Relaxed structures: Fm-3m PaN(111) on Pn-3m SiC2N4(111)

7 cells of PaN(111) on 1 of SiC2N4(111), with [3-1-2] along [10-1]; the film is strained by +1.7% and +1.7% in the plane and −2.7% along its normal. The learned potential PET-MAD placed the film on the substrate, for up to three pairs of terminations. DFT then relaxed up to 6 Å on each side of the interface, with the rest of the substrate held and the rest of the film rigid, and the same atoms of each slab alone.

The strained slab of Fm-3m PaN(111) alone (35 N and 35 Pa atoms), relaxed in r2SCAN+rVV10:
70
Lattice="9.3895 0 0 -4.6948 8.1316 0 0 0 25.6" pbc="T T F"
Pa 6.95 0.811 6.701
Pa 0.914 1.973 6.701
Pa 4.267 3.135 6.701
Pa -1.769 4.296 6.701
Pa 1.585 5.458 6.701
Pa 4.938 6.62 6.701
Pa -1.098 7.781 6.701
N 8.958 0.42 8.006
N 2.922 1.581 8.006
N 6.276 2.743 8.006
N 0.24 3.905 8.006
N 3.593 5.066 8.006
N -2.443 6.228 8.006
N 0.91 7.39 8.006
Pa 1.58 0.033 9.44
Pa 4.934 1.195 9.44
Pa -1.102 2.356 9.44
Pa 2.251 3.518 9.44
Pa 5.604 4.68 9.44
Pa -0.432 5.841 9.44
Pa 2.922 7.003 9.44
N 6.945 0.808 10.838
N 0.909 1.97 10.838
N 4.262 3.131 10.838
N -1.774 4.293 10.838
N 1.579 5.455 10.838
N 4.933 6.616 10.838
N -1.103 7.778 10.838
Pa 8.959 0.422 12.245
Pa 2.922 1.583 12.245
Pa 6.276 2.745 12.245
Pa 0.24 3.907 12.245
Pa 3.593 5.068 12.245
Pa -2.443 6.23 12.245
Pa 0.91 7.392 12.245
N 1.582 0.035 13.63
N 4.936 1.197 13.63
N -1.1 2.358 13.63
N 2.253 3.52 13.63
N 5.606 4.682 13.63
N -0.43 5.843 13.63
N 2.924 7.005 13.63
Pa 6.957 0.815 15.048
Pa 0.92 1.977 15.048
Pa 4.274 3.139 15.048
Pa -1.762 4.3 15.048
Pa 1.591 5.462 15.048
Pa 4.945 6.624 15.048
Pa -1.092 7.785 15.048
N 8.967 0.423 16.342
N 2.931 1.585 16.342
N 6.285 2.746 16.342
N 0.248 3.908 16.342
N 3.602 5.069 16.342
N -2.434 6.231 16.342
N 0.919 7.393 16.342
Pa 1.598 0.036 17.976
Pa 4.952 1.198 17.976
Pa -1.085 2.359 17.976
Pa 2.269 3.521 17.976
Pa 5.622 4.682 17.976
Pa -0.414 5.844 17.976
Pa 2.94 7.006 17.976
N 6.961 0.809 18.809
N 0.925 1.971 18.809
N 4.278 3.132 18.809
N -1.758 4.294 18.809
N 1.596 5.456 18.809
N 4.949 6.617 18.809
N -1.087 7.779 18.809

The interface (20 C, 75 N, 35 Pa and 10 Si atoms), relaxed in r2SCAN+rVV10:
140
Lattice="9.3895 0 0 -4.6948 8.1316 0 0 0 44.8" pbc="T T F"
N 8.855 0.623 6.753
C 9.133 0.301 7.873
N -1.082 3.932 7.939
C 7.15 3.517 8.031
N 6.016 3.112 8.065
N 1.472 5.182 8.129
C 2.371 4.34 8.231
Si -0.161 5.287 8.157
N -0.875 6.764 8.156
N 3.306 3.602 8.28
C -0.584 7.964 8.274
N 4.302 0.99 8.376
Si 4.575 2.593 8.84
N -4.641 8.079 9.041
N 4.727 2.706 10.479
Si -4.692 8.13 10.665
N 0.006 1.569 11.335
N -3.329 7.33 11.305
N 3.333 7.343 11.311
C 0 2.711 11.695
C 4.695 2.711 11.695
C -2.347 6.776 11.695
C 2.347 6.776 11.695
N 0 3.844 12.096
N -1.366 6.21 12.096
N 1.366 6.21 12.096
Si 0 5.421 12.654
N 4.695 2.711 12.897
N 0 5.421 14.327
Si 4.695 2.711 14.57
N 3.329 1.922 15.128
N 6.061 1.922 15.128
N 4.695 4.288 15.128
C 2.347 1.355 15.529
C 7.042 1.355 15.529
C 0 5.421 15.529
C 4.695 5.421 15.529
N 1.366 0.789 15.929
N 8.024 0.789 15.929
N 4.695 6.554 15.929
Si 0 0 16.487
N 0 5.421 16.731
N 0 0 18.16
Si 0 5.421 18.404
N -1.366 4.632 18.961
N 1.366 4.632 18.961
N 0 6.998 18.961
C 0 0 19.362
C 4.695 0 19.362
C -2.347 4.066 19.362
C 2.347 4.066 19.362
N 4.697 1.137 19.735
N 3.337 3.496 19.72
N 6.06 3.494 19.739
Si 4.693 2.711 20.304
N -4.693 8.13 20.566
N 4.666 2.72 21.954
Si -4.667 8.124 22.247
N -0.004 1.576 22.829
N 3.377 7.295 22.839
N -3.265 7.365 22.802
C -0.179 2.722 23.148
C -2.192 6.939 23.137
C 4.712 2.706 23.161
C 2.467 6.574 23.152
N -0.389 3.866 23.481
N 1.578 5.822 23.48
N -1.101 6.546 23.482
Si 0.03 5.412 24.052
N 4.748 2.695 24.36
N 0.034 5.41 25.767
N 5.406 0.639 26.182
N -0.662 1.931 26.178
N 2.611 3.137 26.179
N 6.171 4.313 26.187
N 3.394 6.541 26.183
N -2.63 7.748 26.18
Pa 4.73 2.696 26.567
Pa 7.418 0.365 26.97
Pa 1.366 1.533 26.971
Pa -1.278 3.86 26.982
Pa 2.03 5.042 26.983
Pa 5.404 6.191 26.979
Pa -0.65 7.318 26.983
N 3.395 1.157 28.38
N 6.728 2.308 28.381
N 0.716 3.437 28.399
N 4.06 4.618 28.381
N -2.014 5.797 28.401
N 1.395 6.984 28.4
N -4.665 8.119 28.398
Pa 5.39 0.773 29.818
Pa -0.636 1.923 29.85
Pa 2.723 3.079 29.819
Pa 6.054 4.236 29.82
Pa 0.028 5.406 29.825
Pa 3.376 6.573 29.852
Pa -2.657 7.723 29.851
N 7.405 0.373 31.232
N 1.369 1.534 31.232
N 4.723 2.696 31.232
N -1.314 3.857 31.232
N 2.04 5.019 31.232
N 5.393 6.181 31.232
N -0.643 7.343 31.232
Pa 3.38 1.147 32.62
Pa 6.733 2.308 32.62
Pa 0.697 3.47 32.62
Pa 4.05 4.631 32.62
Pa -1.986 5.793 32.62
Pa 1.368 6.955 32.62
Pa -4.668 8.116 32.62
N 5.392 0.755 33.975
N -0.644 1.917 33.975
N 2.709 3.079 33.975
N 6.063 4.24 33.975
N 0.027 5.402 33.975
N 3.38 6.564 33.975
N -2.656 7.725 33.975
Pa 7.41 0.381 35.417
Pa 1.374 1.542 35.417
Pa 4.727 2.704 35.417
Pa -1.309 3.866 35.417
Pa 2.045 5.027 35.417
Pa 5.398 6.189 35.417
Pa -0.638 7.351 35.417
N 3.385 1.15 36.871
N 6.738 2.312 36.871
N 0.702 3.474 36.871
N 4.055 4.635 36.871
N -1.981 5.797 36.871
N 1.373 6.959 36.871
N -4.664 8.12 36.871
Pa 5.395 0.772 38.079
Pa -0.641 1.933 38.079
Pa 2.712 3.095 38.079
Pa 6.066 4.257 38.079
Pa 0.029 5.418 38.079
Pa 3.383 6.58 38.079
Pa -2.653 7.742 38.079

The strained slab of Fm-3m PaN(111) alone (35 N and 35 Pa atoms), relaxed in r2SCAN+rVV10:
70
Lattice="9.3895 0 0 -4.6948 8.1316 0 0 0 25.6" pbc="T T F"
N 5.394 0.77 6.864
N -0.642 1.932 6.864
N 2.712 3.094 6.864
N 6.065 4.255 6.864
N 0.029 5.417 6.864
N 3.382 6.578 6.864
N -2.654 7.74 6.864
Pa 7.406 0.383 7.659
Pa 1.37 1.544 7.659
Pa 4.724 2.706 7.659
Pa -1.312 3.867 7.659
Pa 2.041 5.029 7.659
Pa 5.394 6.191 7.659
Pa -0.642 7.352 7.659
N 3.379 1.156 9.103
N 6.733 2.318 9.103
N 0.697 3.479 9.103
N 4.05 4.641 9.103
N -1.986 5.803 9.103
N 1.367 6.965 9.103
N -4.669 8.126 9.103
Pa 5.388 0.769 10.563
Pa -0.648 1.93 10.563
Pa 2.705 3.092 10.563
Pa 6.059 4.254 10.563
Pa 0.023 5.415 10.563
Pa 3.376 6.577 10.563
Pa -2.66 7.739 10.563
N 7.399 0.382 11.967
N 1.363 1.543 11.967
N 4.716 2.705 11.967
N -1.32 3.867 11.967
N 2.034 5.028 11.967
N 5.387 6.19 11.967
N -0.649 7.352 11.967
Pa 3.374 1.156 13.355
Pa 6.727 2.317 13.355
Pa 0.691 3.479 13.355
Pa 4.044 4.641 13.355
Pa -1.992 5.802 13.355
Pa 1.362 6.964 13.355
Pa -4.675 8.126 13.355
N 5.386 0.764 14.711
N -0.65 1.926 14.711
N 2.703 3.088 14.711
N 6.057 4.249 14.711
N 0.021 5.411 14.711
N 3.374 6.573 14.711
N -2.662 7.734 14.711
Pa 7.404 0.39 16.152
Pa 1.368 1.552 16.152
Pa 4.721 2.713 16.152
Pa -1.315 3.875 16.152
Pa 2.038 5.037 16.152
Pa 5.392 6.198 16.152
Pa -0.644 7.36 16.152
N 3.379 1.159 17.607
N 6.732 2.321 17.607
N 0.696 3.483 17.607
N 4.049 4.644 17.607
N -1.987 5.806 17.607
N 1.367 6.968 17.607
N -4.67 8.129 17.607
Pa 5.389 0.781 18.814
Pa -0.647 1.942 18.814
Pa 2.706 3.104 18.814
Pa 6.059 4.266 18.814
Pa 0.023 5.427 18.814
Pa 3.377 6.589 18.814
Pa -2.659 7.751 18.814
